Relaxed structures: NbSiSb

In NbSiSb, every Nb atom was replaced by Ti, V or Mo. Each began in the structure of NbSiSb, and the atoms and the lattice relaxed within its symmetry.

NbSiSb (P4/nmm), relaxed in mBEEF (VASP):
{"group": "P4/nmm", "origin": 2, "cell": {"a": 3.616, "c": 8.14}, "sites": [["Nb", "2c", 0.25, 0.25, 0.7604], ["Sb", "2c", 0.25, 0.25, 0.3841], ["Si", "2a", 0.25, 0.75, 0]]}

NbSiSb (P4/nmm), relaxed in LDA (SIESTA):
{"group": "P4/nmm", "origin": 2, "cell": {"a": 3.623, "c": 8.138}, "sites": [["Nb", "2c", 0.25, 0.25, 0.7613], ["Sb", "2c", 0.25, 0.25, 0.3823], ["Si", "2a", 0.25, 0.75, 0]]}

TiSiSb (P4/nmm), relaxed in mBEEF (VASP):
{"group": "P4/nmm", "origin": 2, "cell": {"a": 3.594, "c": 8.133}, "sites": [["Sb", "2c", 0.25, 0.25, 0.3846], ["Si", "2a", 0.25, 0.75, 0], ["Ti", "2c", 0.25, 0.25, 0.7589]]}

TiSiSb (P4/nmm), relaxed in LDA (SIESTA):
{"group": "P4/nmm", "origin": 2, "cell": {"a": 3.59, "c": 8.079}, "sites": [["Sb", "2c", 0.25, 0.25, 0.3811], ["Si", "2a", 0.25, 0.75, 0], ["Ti", "2c", 0.25, 0.25, 0.7584]]}

VSiSb (P4/nmm), relaxed in mBEEF (VASP):
{"group": "P4/nmm", "origin": 2, "cell": {"a": 3.512, "c": 7.753}, "sites": [["Sb", "2c", 0.25, 0.25, 0.377], ["Si", "2a", 0.25, 0.75, 0], ["V", "2c", 0.25, 0.25, 0.7628]]}

VSiSb (P4/nmm), relaxed in LDA (SIESTA):
{"group": "P4/nmm", "origin": 2, "cell": {"a": 3.511, "c": 7.748}, "sites": [["Sb", "2c", 0.25, 0.25, 0.3754], ["Si", "2a", 0.25, 0.75, 0], ["V", "2c", 0.25, 0.25, 0.7638]]}

MoSiSb (P4/nmm), unstable to distortion according to a learned potential, relaxed in PBEsol (our DFT code):
{"group": "P4/nmm", "origin": 2, "cell": {"a": 3.592, "c": 7.968}, "sites": [["Mo", "2c", 0.25, 0.25, 0.7703], ["Sb", "2c", 0.25, 0.25, 0.3767], ["Si", "2a", 0.25, 0.75, 0]]}

MoSiSb (P4/nmm), unstable to distortion according to a learned potential, relaxed in mBEEF (VASP):
{"group": "P4/nmm", "origin": 2, "cell": {"a": 3.566, "c": 8.02}, "sites": [["Mo", "2c", 0.25, 0.25, 0.7717], ["Sb", "2c", 0.25, 0.25, 0.3768], ["Si", "2a", 0.25, 0.75, 0]]}

MoSiSb (P4/nmm), unstable to distortion according to a learned potential, relaxed in LDA (SIESTA):
{"group": "P4/nmm", "origin": 2, "cell": {"a": 3.59, "c": 7.958}, "sites": [["Mo", "2c", 0.25, 0.25, 0.7712], ["Sb", "2c", 0.25, 0.25, 0.3759], ["Si", "2a", 0.25, 0.75, 0]]}

VSiSb (P4/nmm), held on the lattice of NbSiSb, relaxed in r2SCAN (our DFT code):
{"group": "P4/nmm", "origin": 2, "cell": {"a": 3.654, "c": 8.218}, "sites": [["Sb", "2c", 0.25, 0.25, 0.3706], ["Si", "2a", 0.25, 0.75, 0], ["V", "2c", 0.25, 0.25, 0.7697]]}

VSiSb (P4/nmm), held on the lattice of NbSiSb, relaxed in PBEsol (our DFT code):
{"group": "P4/nmm", "origin": 2, "cell": {"a": 3.626, "c": 8.162}, "sites": [["Sb", "2c", 0.25, 0.25, 0.3715], ["Si", "2a", 0.25, 0.75, 0], ["V", "2c", 0.25, 0.25, 0.7686]]}

VSiSb (P4/nmm), held on the lattice of NbSiSb, relaxed in mBEEF (VASP):
{"group": "P4/nmm", "origin": 2, "cell": {"a": 3.616, "c": 8.14}, "sites": [["Sb", "2c", 0.25, 0.25, 0.3734], ["Si", "2a", 0.25, 0.75, 0], ["V", "2c", 0.25, 0.25, 0.767]]}

VSiSb (P4/nmm), held on the lattice of NbSiSb, relaxed in LDA (SIESTA):
{"group": "P4/nmm", "origin": 2, "cell": {"a": 3.623, "c": 8.137}, "sites": [["Sb", "2c", 0.25, 0.25, 0.37], ["Si", "2a", 0.25, 0.75, 0], ["V", "2c", 0.25, 0.25, 0.7692]]}
